Relaxed structures from a DFT study of Nb-Si divacancy in NbSi2 (P6222)

They can include metastable forms and reference structures, such as a clean host or a free molecule. Learned potentials proposed many of the starting structures, and made any amorphous part.

A periodic cell (Nb53Si107), relaxed in r2SCAN:
160
Lattice="0 0 13.1637 14.3827 0 0 7.1914 12.4558 0" pbc="T T T"
Si 1.109 0.675 1.111
Si 5.931 0.659 1.1
Si 10.735 0.667 1.102
Nb 3.614 2.088 1.09
Nb 8.374 2.067 1.099
Si 6.054 3.492 1.096
Si 10.908 3.457 1.088
Si 15.635 3.5 1.097
Si 13.122 4.74 1.115
Si 3.525 4.803 1.096
Si 8.355 4.796 1.091
Nb 5.995 6.227 1.095
Nb 10.793 6.209 1.093
Nb 15.584 6.233 1.094
Si 8.453 7.644 1.09
Si 13.236 7.623 1.103
Si 18.039 7.649 1.097
Si 5.938 8.983 1.105
Si 10.723 8.96 1.097
Si 15.524 8.963 1.097
Nb 8.377 10.366 1.088
Nb 13.183 10.376 1.095
Nb 17.983 10.382 1.09
Si 10.821 11.805 1.079
Si 15.657 11.803 1.099
Si 20.455 11.9 1.137
Si 12.11 2.701 3.243
Nb 2.418 0.006 3.273
Si 4.785 1.333 3.289
Si 9.605 1.329 3.284
Si 2.291 2.764 3.262
Si 7.192 2.827 3.287
Nb 9.618 4.126 3.278
Nb 4.794 4.151 3.285
Nb 14.386 4.223 3.314
Si 7.201 5.457 3.285
Si 11.985 5.457 3.294
Si 16.788 5.466 3.289
Si 4.799 6.993 3.286
Si 9.591 6.987 3.288
Si 14.385 6.989 3.284
Nb 7.195 8.314 3.288
Nb 11.985 8.307 3.29
Nb 16.782 8.307 3.287
Si 9.58 9.633 3.286
Si 14.382 9.625 3.289
Si 19.181 9.636 3.289
Si 7.19 11.206 3.289
Si 11.966 11.157 3.278
Si 16.796 11.151 3.296
Nb 14.38 12.451 3.29
Nb 19.136 12.452 3.322
Si 13.257 0.69 5.441
Si 13.136 3.434 5.447
Si 8.303 11.833 5.441
Si 3.652 0.653 5.478
Si 8.446 0.656 5.481
Nb 1.207 2.069 5.511
Nb 5.997 2.073 5.483
Nb 10.773 2.081 5.499
Si 3.519 3.486 5.459
Si 8.341 3.492 5.478
Si 6.051 4.806 5.479
Si 10.855 4.792 5.481
Si 15.651 4.804 5.489
Nb 3.606 6.229 5.485
Nb 8.396 6.22 5.48
Nb 13.197 6.218 5.476
Si 5.938 7.647 5.483
Si 10.73 7.64 5.479
Si 15.529 7.648 5.487
Si 8.45 8.965 5.478
Si 13.241 8.958 5.48
Si 18.039 8.963 5.485
Nb 5.995 10.368 5.488
Nb 10.78 10.38 5.483
Nb 15.575 10.377 5.486
Si 13.122 11.795 5.48
Si 17.929 11.803 5.499
Si 20.422 11.823 7.648
Si 1.125 0.662 7.683
Si 5.93 0.654 7.673
Si 10.734 0.66 7.685
Nb 3.583 2.076 7.667
Nb 8.385 2.075 7.679
Nb 13.175 2.072 7.685
Si 6.047 3.492 7.675
Si 10.852 3.489 7.688
Si 15.62 3.483 7.676
Si 3.535 4.801 7.673
Si 8.33 4.809 7.673
Si 13.128 4.789 7.661
Nb 5.989 6.225 7.677
Nb 10.785 6.224 7.679
Nb 15.581 6.226 7.677
Si 8.446 7.645 7.673
Si 13.242 7.636 7.678
Si 18.036 7.645 7.68
Si 5.934 8.964 7.682
Si 10.725 8.959 7.676
Si 15.522 8.96 7.679
Nb 8.385 10.381 7.671
Nb 13.181 10.377 7.676
Nb 17.977 10.377 7.683
Si 10.835 11.797 7.673
Si 15.642 11.797 7.678
Nb 2.395 -0.001 9.871
Nb 7.187 0 9.87
Nb 11.988 0.001 9.877
Si 4.79 1.317 9.87
Si 9.591 1.316 9.868
Si 14.371 1.306 9.887
Si 2.393 2.837 9.865
Si 7.188 2.836 9.87
Si 11.998 2.844 9.888
Nb 4.797 4.154 9.872
Nb 9.588 4.152 9.869
Nb 14.38 4.154 9.875
Si 7.192 5.47 9.872
Si 11.997 5.454 9.874
Si 16.781 5.467 9.873
Si 4.798 6.992 9.873
Si 9.587 6.986 9.871
Si 14.38 6.976 9.877
Nb 7.191 8.312 9.873
Nb 11.986 8.296 9.871
Nb 16.78 8.305 9.873
Si 9.584 9.623 9.869
Si 14.379 9.616 9.873
Si 19.184 9.634 9.883
Si 7.18 11.15 9.875
Si 11.981 11.141 9.869
Si 16.78 11.142 9.879
Si 3.643 0.658 12.068
Si 8.445 0.656 12.072
Si 13.196 0.789 12.148
Nb 1.209 2.079 12.055
Nb 5.991 2.075 12.066
Nb 10.778 2.071 12.05
Si 13.177 3.36 12.138
Si 3.539 3.497 12.067
Si 8.338 3.486 12.069
Si 6.055 4.813 12.066
Si 10.845 4.801 12.062
Si 15.636 4.799 12.074
Nb 3.604 6.234 12.066
Nb 8.393 6.224 12.064
Nb 13.196 6.197 12.081
Si 10.731 7.638 12.063
Si 15.528 7.643 12.068
Si 5.936 7.663 12.073
Si 13.242 8.943 12.07
Si 8.451 8.957 12.065
Si 18.032 8.965 12.069
Nb 10.794 10.37 12.06
Nb 15.574 10.376 12.067
Nb 20.368 10.413 12.094
Si 8.341 11.811 12.085
Si 13.125 11.794 12.067
Si 17.928 11.811 12.078

A periodic cell (Nb53Si107), relaxed in r2SCAN:
160
Lattice="0 0 13.1637 14.3827 0 0 7.1914 12.4558 0" pbc="T T T"
Si 5.917 0.662 1.103
Si 10.758 0.675 1.096
Si 1.122 0.782 1.114
Nb 3.614 2.046 1.1
Nb 8.39 2.075 1.099
Si 6.042 3.491 1.093
Si 10.942 3.466 1.075
Si 13.224 4.732 1.078
Si 3.479 4.777 1.096
Si 8.355 4.801 1.085
Nb 5.99 6.226 1.096
Nb 10.807 6.203 1.092
Nb 15.565 6.258 1.093
Si 8.453 7.648 1.096
Si 13.237 7.613 1.102
Si 18.031 7.639 1.1
Si 15.517 8.945 1.09
Si 5.938 8.986 1.107
Si 10.725 8.959 1.096
Nb 8.379 10.409 1.101
Nb 13.182 10.378 1.096
Nb 17.977 10.38 1.093
Si 10.815 11.808 1.09
Si 15.656 11.807 1.096
Si 20.458 11.894 1.117
Si 14.309 1.44 3.211
Si 12.099 2.717 3.207
Si 2.334 2.837 3.222
Si 16.765 5.422 3.246
Nb 2.391 0.001 3.299
Si 4.783 1.325 3.299
Si 9.608 1.314 3.279
Si 7.191 2.83 3.285
Nb 9.609 4.124 3.271
Nb 4.81 4.159 3.288
Nb 14.393 4.167 3.341
Si 12.003 5.448 3.274
Si 7.207 5.456 3.284
Si 4.794 6.986 3.284
Si 9.601 6.979 3.287
Si 14.384 6.996 3.292
Nb 7.197 8.302 3.292
Nb 11.982 8.315 3.29
Nb 16.783 8.303 3.291
Si 9.586 9.622 3.294
Si 14.384 9.622 3.285
Si 19.179 9.627 3.289
Si 7.189 11.145 3.299
Si 11.975 11.146 3.286
Si 16.78 11.134 3.287
Nb 19.165 12.441 3.319
Nb 14.379 12.451 3.288
Si 3.518 3.475 5.446
Si 3.647 0.662 5.484
Si 8.451 0.658 5.478
Si 13.264 0.664 5.471
Nb 1.203 2.066 5.497
Nb 5.996 2.076 5.486
Nb 10.79 2.076 5.479
Si 8.344 3.49 5.476
Si 13.129 3.48 5.468
Si 6.054 4.811 5.484
Si 10.859 4.796 5.471
Si 15.642 4.802 5.489
Nb 3.596 6.224 5.473
Nb 8.4 6.222 5.48
Nb 13.191 6.216 5.475
Si 5.934 7.644 5.481
Si 10.733 7.641 5.481
Si 15.529 7.639 5.483
Si 8.45 8.959 5.487
Si 13.246 8.958 5.482
Si 18.036 8.96 5.488
Nb 5.993 10.379 5.492
Nb 10.786 10.38 5.485
Nb 15.579 10.377 5.485
Si 8.323 11.808 5.487
Si 13.124 11.798 5.483
Si 17.921 11.8 5.493
Si 1.132 0.662 7.69
Si 5.931 0.657 7.679
Si 10.738 0.663 7.678
Nb 3.598 2.078 7.676
Nb 8.389 2.076 7.676
Nb 13.186 2.077 7.678
Si 6.045 3.496 7.68
Si 10.854 3.484 7.678
Si 15.643 3.495 7.678
Si 3.536 4.809 7.678
Si 8.331 4.808 7.672
Si 13.126 4.801 7.666
Nb 5.991 6.227 7.678
Nb 10.784 6.225 7.675
Nb 15.585 6.229 7.68
Si 8.446 7.644 7.678
Si 13.243 7.638 7.679
Si 18.036 7.639 7.676
Si 5.932 8.963 7.684
Si 10.727 8.961 7.678
Si 15.521 8.96 7.677
Nb 8.386 10.378 7.68
Nb 13.181 10.378 7.678
Nb 17.978 10.379 7.68
Si 10.839 11.802 7.677
Si 15.645 11.8 7.678
Si 20.43 11.809 7.678
Nb 2.391 0.012 9.881
Nb 7.188 -0.001 9.871
Nb 11.988 0.002 9.877
Si 4.792 1.325 9.873
Si 9.591 1.316 9.863
Si 14.373 1.326 9.888
Si 2.392 2.841 9.867
Si 7.189 2.836 9.869
Si 12.001 2.851 9.885
Nb 4.791 4.154 9.883
Nb 9.588 4.152 9.864
Nb 14.376 4.161 9.859
Si 7.19 5.469 9.876
Si 11.99 5.456 9.869
Si 16.754 5.461 9.91
Si 4.796 6.989 9.873
Si 9.587 6.99 9.869
Si 14.382 6.98 9.872
Nb 7.192 8.315 9.876
Nb 11.985 8.303 9.871
Nb 16.782 8.306 9.871
Si 9.586 9.626 9.875
Si 14.382 9.619 9.873
Si 19.18 9.633 9.88
Si 11.984 11.144 9.875
Si 16.781 11.142 9.878
Si 7.185 11.158 9.884
Nb 1.217 2.077 12.015
Nb 10.769 2.072 12.037
Si 3.662 0.655 12.065
Si 8.445 0.661 12.069
Si 13.197 0.816 12.149
Nb 5.994 2.079 12.066
Si 13.195 3.368 12.145
Si 3.49 3.504 12.111
Si 8.338 3.491 12.068
Si 6.05 4.81 12.072
Si 10.85 4.804 12.057
Si 15.61 4.754 12.134
Nb 3.61 6.237 12.068
Nb 8.392 6.234 12.064
Nb 13.182 6.222 12.057
Si 10.729 7.642 12.062
Si 15.525 7.631 12.057
Si 5.932 7.665 12.072
Si 13.243 8.949 12.071
Si 8.448 8.976 12.069
Si 18.032 8.964 12.071
Nb 10.795 10.371 12.066
Nb 15.576 10.378 12.068
Nb 20.362 10.411 12.085
Si 8.323 11.822 12.081
Si 13.128 11.798 12.071
Si 17.928 11.815 12.077

A periodic cell (Nb53Si107), relaxed in r2SCAN:
160
Lattice="0 0 13.1637 14.3827 0 0 7.1914 12.4558 0" pbc="T T T"
Si 1.072 0.698 1.077
Si 5.932 0.662 1.098
Si 10.75 0.688 1.109
Nb 3.604 2.081 1.099
Nb 8.38 2.071 1.108
Si 6.064 3.496 1.096
Si 10.866 3.465 1.055
Si 15.618 3.488 1.084
Si 3.526 4.802 1.093
Si 8.413 4.816 1.069
Si 13.101 4.779 1.074
Nb 6.003 6.234 1.09
Nb 10.818 6.223 1.143
Nb 15.591 6.231 1.094
Si 13.245 7.629 1.104
Si 18.035 7.649 1.094
Si 8.459 7.655 1.1
Si 10.724 8.939 1.072
Si 5.942 8.991 1.105
Si 15.525 8.96 1.093
Nb 8.381 10.408 1.097
Nb 13.185 10.383 1.097
Nb 17.975 10.379 1.095
Si 10.825 11.803 1.085
Si 15.654 11.808 1.096
Si 20.433 11.876 1.112
Si 14.28 1.438 3.213
Si 12.057 2.717 3.162
Nb 2.376 0.022 3.273
Si 4.79 1.322 3.288
Si 9.599 1.313 3.286
Si 2.378 2.835 3.278
Si 7.191 2.833 3.291
Nb 9.604 4.12 3.289
Nb 4.798 4.154 3.289
Nb 14.381 4.158 3.291
Si 7.214 5.451 3.274
Si 11.992 5.457 3.3
Si 16.779 5.469 3.285
Si 4.799 6.985 3.287
Si 9.596 6.97 3.287
Si 14.378 6.978 3.285
Nb 7.195 8.301 3.291
Nb 11.976 8.302 3.283
Nb 16.779 8.304 3.29
Si 9.59 9.622 3.285
Si 14.381 9.619 3.287
Si 19.178 9.624 3.291
Si 7.184 11.14 3.296
Si 11.968 11.148 3.282
Si 16.777 11.136 3.288
Nb 19.165 12.438 3.325
Nb 14.373 12.451 3.292
Si 3.64 0.661 5.476
Si 8.447 0.662 5.48
Si 13.253 0.671 5.479
Nb 5.989 2.077 5.482
Nb 10.789 2.078 5.479
Nb 15.576 2.076 5.481
Si 3.533 3.495 5.478
Si 8.338 3.494 5.486
Si 13.113 3.487 5.475
Si 6.056 4.813 5.483
Si 10.862 4.793 5.48
Si 15.629 4.807 5.483
Nb 3.596 6.23 5.483
Nb 8.393 6.226 5.484
Nb 13.185 6.23 5.49
Si 5.937 7.647 5.484
Si 10.727 7.648 5.478
Si 15.519 7.648 5.482
Si 8.448 8.962 5.485
Si 13.237 8.961 5.483
Si 18.035 8.962 5.487
Nb 10.78 10.387 5.483
Nb 15.574 10.38 5.487
Nb 20.372 10.383 5.491
Si 8.322 11.814 5.479
Si 13.118 11.799 5.483
Si 17.914 11.802 5.495
Si 1.133 0.67 7.685
Si 5.935 0.662 7.677
Si 10.741 0.67 7.681
Nb 3.601 2.079 7.676
Nb 8.395 2.084 7.684
Nb 13.186 2.082 7.692
Si 6.058 3.491 7.681
Si 10.858 3.49 7.681
Si 15.632 3.491 7.673
Si 3.535 4.81 7.676
Si 8.348 4.815 7.681
Si 13.114 4.82 7.703
Nb 5.994 6.228 7.68
Nb 10.793 6.233 7.665
Nb 15.584 6.229 7.673
Si 8.46 7.643 7.689
Si 13.24 7.645 7.68
Si 18.037 7.646 7.68
Si 5.938 8.963 7.684
Si 10.726 8.963 7.677
Si 15.522 8.961 7.681
Nb 8.39 10.384 7.678
Nb 13.186 10.385 7.676
Nb 17.979 10.38 7.68
Si 10.844 11.802 7.673
Si 15.647 11.802 7.68
Si 20.432 11.81 7.676
Nb 9.591 4.135 9.834
Nb 11.99 0.005 9.877
Si 4.801 1.32 9.873
Si 9.592 1.312 9.864
Si 14.37 1.308 9.886
Si 2.397 2.84 9.863
Si 7.209 2.85 9.892
Si 11.987 2.897 9.933
Nb 4.795 4.152 9.868
Nb 14.393 4.15 9.87
Si 7.196 5.462 9.872
Si 11.956 5.456 9.921
Si 16.782 5.468 9.874
Si 9.608 6.927 9.895
Si 4.795 6.988 9.871
Si 14.368 6.971 9.861
Nb 7.193 8.304 9.88
Nb 11.986 8.306 9.87
Nb 16.779 8.307 9.874
Si 9.591 9.608 9.873
Si 14.378 9.618 9.873
Si 19.181 9.631 9.881
Si 7.185 11.15 9.878
Si 11.982 11.14 9.87
Si 16.782 11.14 9.879
Nb 14.38 12.45 9.871
Nb 9.592 12.454 9.867
Nb 10.774 2.034 12.04
Nb 1.221 2.08 12.036
Si 3.653 0.661 12.066
Si 8.444 0.673 12.069
Si 13.188 0.798 12.148
Nb 6 2.079 12.069
Si 13.178 3.351 12.129
Si 3.545 3.497 12.069
Si 8.452 3.545 12.084
Si 6.064 4.8 12.067
Si 15.63 4.799 12.076
Nb 3.602 6.232 12.066
Nb 13.216 6.224 12.07
Nb 8.33 6.267 12.069
Si 10.747 7.505 12.053
Si 15.501 7.637 12.06
Si 5.932 7.666 12.073
Si 13.228 8.942 12.073
Si 8.464 8.965 12.068
Si 18.027 8.968 12.069
Nb 10.79 10.37 12.063
Nb 15.575 10.377 12.067
Nb 20.364 10.411 12.08
Si 8.335 11.804 12.059
Si 13.125 11.798 12.068
Si 17.917 11.819 12.079

A periodic cell (Nb53Si107), relaxed in r2SCAN:
160
Lattice="0 0 13.1637 14.3827 0 0 7.1914 12.4558 0" pbc="T T T"
Si 5.912 0.641 1.101
Si 10.743 0.661 1.09
Nb 3.633 2.102 1.1
Nb 8.386 2.066 1.1
Si 10.925 3.442 1.085
Si 15.623 3.369 1.111
Si 6.053 3.489 1.098
Si 13.137 4.729 1.113
Si 3.505 4.788 1.098
Si 8.357 4.795 1.089
Nb 5.998 6.223 1.096
Nb 10.804 6.196 1.099
Nb 15.578 6.212 1.099
Si 13.238 7.614 1.107
Si 18.035 7.637 1.1
Si 8.456 7.653 1.091
Si 5.941 8.972 1.104
Si 10.726 8.967 1.103
Si 15.521 8.95 1.098
Nb 8.382 10.349 1.096
Nb 13.174 10.372 1.095
Nb 17.971 10.366 1.09
Si 10.712 11.844 1.08
Si 15.647 11.798 1.094
Si 20.376 11.782 1.093
Si 12.099 2.704 3.216
Si 7.198 11.232 3.22
Nb 2.379 0.006 3.325
Si 4.79 1.31 3.292
Si 9.604 1.312 3.283
Si 14.352 1.416 3.272
Si 2.361 2.766 3.27
Si 7.193 2.821 3.288
Nb 4.803 4.148 3.289
Nb 9.612 4.122 3.275
Nb 14.4 4.155 3.318
Si 7.207 5.455 3.284
Si 11.997 5.458 3.296
Si 16.783 5.457 3.291
Si 4.796 6.978 3.286
Si 9.592 6.978 3.289
Si 14.386 6.974 3.294
Nb 7.192 8.296 3.29
Nb 11.984 8.295 3.295
Nb 16.778 8.291 3.293
Si 9.583 9.616 3.294
Si 14.377 9.614 3.287
Si 19.183 9.618 3.282
Si 16.782 11.134 3.286
Si 11.955 11.154 3.263
Nb 14.382 12.444 3.289
Nb 19.165 12.453 3.299
Si 3.638 0.657 5.483
Si 8.45 0.654 5.481
Si 13.259 0.677 5.472
Nb 5.995 2.072 5.483
Nb 10.79 2.074 5.487
Nb 15.583 2.082 5.526
Si 3.53 3.49 5.473
Si 8.343 3.487 5.478
Si 13.118 3.485 5.478
Si 6.055 4.805 5.484
Si 10.854 4.791 5.48
Si 15.643 4.799 5.497
Nb 3.599 6.229 5.486
Nb 8.395 6.221 5.482
Nb 13.186 6.223 5.492
Si 5.938 7.645 5.482
Si 10.725 7.642 5.484
Si 15.525 7.644 5.488
Si 8.442 8.967 5.479
Si 13.24 8.957 5.484
Si 18.04 8.964 5.481
Nb 5.998 10.386 5.465
Nb 10.78 10.386 5.477
Nb 15.577 10.375 5.484
Si 8.322 11.813 5.485
Si 13.118 11.79 5.479
Si 17.927 11.798 5.487
Si 1.126 0.649 7.69
Si 5.93 0.654 7.679
Si 10.738 0.657 7.684
Nb 3.597 2.072 7.681
Nb 8.39 2.071 7.678
Nb 13.182 2.074 7.683
Si 6.051 3.488 7.677
Si 10.854 3.482 7.686
Si 15.635 3.493 7.697
Si 3.536 4.804 7.678
Si 8.332 4.804 7.674
Si 13.131 4.797 7.678
Nb 5.994 6.225 7.677
Nb 10.789 6.223 7.68
Nb 15.582 6.228 7.681
Si 8.45 7.643 7.675
Si 13.242 7.639 7.684
Si 18.04 7.645 7.679
Si 5.939 8.969 7.673
Si 10.727 8.961 7.68
Si 15.523 8.959 7.679
Nb 8.383 10.374 7.682
Nb 13.182 10.376 7.681
Nb 17.98 10.378 7.677
Si 10.84 11.793 7.675
Si 15.643 11.795 7.678
Si 20.43 11.794 7.681
Si 4.786 1.303 9.884
Si 9.586 1.304 9.866
Si 14.366 1.298 9.879
Si 2.394 2.826 9.87
Si 7.187 2.827 9.873
Si 11.997 2.84 9.889
Nb 9.588 4.145 9.868
Nb 14.38 4.141 9.882
Nb 4.798 4.152 9.872
Si 7.194 5.462 9.873
Si 11.993 5.451 9.879
Si 16.776 5.465 9.88
Si 4.796 6.983 9.87
Si 9.587 6.983 9.874
Si 14.378 6.97 9.881
Nb 7.188 8.304 9.871
Nb 11.985 8.291 9.873
Nb 16.777 8.293 9.873
Si 9.586 9.623 9.876
Si 14.38 9.61 9.873
Si 19.177 9.623 9.869
Si 11.979 11.136 9.875
Si 16.778 11.132 9.877
Si 7.211 11.154 9.916
Nb 14.377 12.445 9.872
Nb 19.179 12.446 9.886
Nb 9.586 12.454 9.867
Nb 1.212 2.084 12.005
Nb 10.764 2.063 12.036
Si 3.589 0.664 12.091
Si 8.436 0.651 12.071
Nb 5.988 2.07 12.074
Si 3.538 3.497 12.068
Si 8.335 3.483 12.069
Si 6.052 4.806 12.068
Si 10.846 4.792 12.062
Si 15.631 4.776 12.091
Nb 3.603 6.23 12.068
Nb 8.39 6.224 12.066
Nb 13.192 6.194 12.082
Si 10.729 7.637 12.069
Si 15.526 7.631 12.072
Si 5.931 7.652 12.069
Si 13.24 8.938 12.073
Si 8.443 8.974 12.056
Si 18.036 8.953 12.065
Nb 10.791 10.366 12.066
Nb 15.566 10.37 12.066
Nb 20.351 10.383 12.072
Si 13.109 11.793 12.07
Si 17.919 11.804 12.075
Si 8.322 11.864 12.149
Si 13.2 0.793 12.187
Si 13.191 3.341 12.16

A periodic cell (Nb53Si107), relaxed in r2SCAN:
160
Lattice="0 0 13.1637 14.3827 0 0 7.1914 12.4558 0" pbc="T T T"
Nb 0.874 1.087 0.516
Si 10.702 11.862 1.04
Si 5.914 0.649 1.08
Si 10.749 0.689 1.095
Nb 3.625 2.12 1.114
Nb 8.381 2.081 1.094
Si 6.045 3.5 1.096
Si 10.914 3.452 1.082
Si 15.706 3.554 1.072
Si 13.105 4.726 1.107
Si 3.546 4.83 1.108
Si 8.35 4.806 1.087
Nb 6 6.246 1.096
Nb 10.794 6.212 1.093
Nb 15.58 6.215 1.078
Si 13.231 7.623 1.096
Si 8.45 7.662 1.087
Si 18.04 7.665 1.093
Si 5.941 8.995 1.1
Si 10.719 8.973 1.091
Si 15.515 8.965 1.09
Nb 8.373 10.395 1.088
Nb 13.172 10.378 1.088
Nb 17.989 10.402 1.093
Si 15.651 11.813 1.091
Si 20.467 11.894 1.188
Si 14.313 1.378 3.072
Si 12.096 2.709 3.216
Nb 2.346 0.046 3.26
Nb 7.174 0.001 3.28
Si 4.779 1.327 3.288
Si 9.588 1.319 3.284
Si 2.375 2.819 3.281
Si 7.186 2.836 3.284
Nb 9.605 4.132 3.273
Nb 4.806 4.17 3.3
Nb 14.395 4.168 3.303
Si 7.202 5.465 3.283
Si 11.987 5.468 3.29
Si 16.785 5.487 3.291
Si 4.794 7 3.288
Si 9.59 6.99 3.287
Si 14.38 6.979 3.279
Nb 7.192 8.308 3.287
Nb 11.979 8.315 3.281
Nb 16.774 8.309 3.283
Si 9.577 9.637 3.277
Si 14.374 9.63 3.283
Si 19.172 9.629 3.296
Si 16.768 11.14 3.285
Si 7.188 11.159 3.301
Si 11.94 11.169 3.26
Nb 19.137 12.441 3.337
Si 3.622 0.674 5.467
Si 8.438 0.665 5.478
Si 13.255 0.681 5.456
Nb 5.983 2.084 5.476
Nb 10.783 2.081 5.48
Nb 15.56 2.083 5.459
Si 3.522 3.495 5.466
Si 8.334 3.498 5.474
Si 13.112 3.487 5.467
Si 6.052 4.818 5.485
Si 10.852 4.798 5.473
Si 15.631 4.809 5.483
Nb 8.393 6.229 5.481
Nb 13.184 6.232 5.481
Nb 17.977 6.24 5.488
Si 5.931 7.656 5.484
Si 10.726 7.652 5.476
Si 15.517 7.657 5.477
Si 8.442 8.971 5.477
Si 13.233 8.966 5.476
Si 18.029 8.97 5.486
Nb 10.773 10.391 5.474
Nb 15.567 10.388 5.485
Nb 20.369 10.385 5.492
Si 8.316 11.83 5.475
Si 13.105 11.806 5.473
Si 17.905 11.803 5.499
Si 1.112 0.683 7.674
Si 5.926 0.666 7.673
Si 10.739 0.672 7.683
Nb 3.584 2.087 7.674
Nb 8.383 2.083 7.676
Nb 13.177 2.084 7.681
Si 6.037 3.498 7.675
Si 10.844 3.493 7.68
Si 15.645 3.491 7.679
Si 3.522 4.8 7.676
Si 8.322 4.815 7.671
Si 13.123 4.807 7.662
Nb 5.985 6.231 7.678
Nb 10.781 6.234 7.67
Nb 15.577 6.235 7.669
Si 8.444 7.654 7.674
Si 13.238 7.651 7.672
Si 18.033 7.655 7.678
Si 5.929 8.972 7.684
Si 10.729 8.968 7.667
Si 15.519 8.967 7.677
Nb 8.382 10.393 7.674
Nb 13.18 10.385 7.67
Nb 17.978 10.388 7.684
Si 10.841 11.809 7.654
Si 15.638 11.807 7.675
Si 20.426 11.835 7.671
Nb 2.411 0.003 9.818
Nb 14.364 4.171 9.844
Nb 7.19 0.003 9.866
Nb 12.008 0.03 9.9
Si 4.774 1.317 9.87
Si 9.582 1.324 9.865
Si 14.458 1.445 9.94
Si 7.183 2.837 9.871
Si 11.996 2.863 9.88
Nb 4.777 4.14 9.876
Nb 9.575 4.161 9.863
Si 7.177 5.465 9.874
Si 11.986 5.464 9.879
Si 16.779 5.48 9.857
Si 4.791 6.998 9.869
Si 9.585 6.987 9.867
Si 14.376 6.982 9.872
Nb 7.189 8.312 9.872
Nb 11.985 8.299 9.867
Nb 16.78 8.316 9.868
Si 9.592 9.618 9.86
Si 14.379 9.627 9.868
Si 19.182 9.633 9.882
Si 7.18 11.168 9.874
Si 11.981 11.151 9.866
Si 16.787 11.154 9.879
Si 2.293 2.736 9.958
Nb 10.761 2.08 12.029
Si 15.642 4.78 12.024
Si 8.422 11.671 11.967
Si 3.561 0.683 12.068
Si 8.432 0.666 12.066
Si 13.158 0.836 12.118
Nb 5.97 2.083 12.059
Si 3.494 3.497 12.064
Si 8.323 3.496 12.064
Si 6.03 4.814 12.07
Si 10.847 4.797 12.059
Nb 8.387 6.228 12.061
Nb 13.196 6.2 12.078
Nb 17.976 6.234 12.061
Si 10.736 7.632 12.062
Si 15.53 7.632 12.057
Si 5.931 7.673 12.071
Si 13.244 8.942 12.065
Si 8.452 8.966 12.061
Si 18.041 8.98 12.063
Nb 10.817 10.353 12.052
Nb 15.569 10.383 12.062
Nb 20.365 10.422 12.077
Si 13.108 11.809 12.063
Si 17.918 11.824 12.079
Si 13.229 3.329 12.16
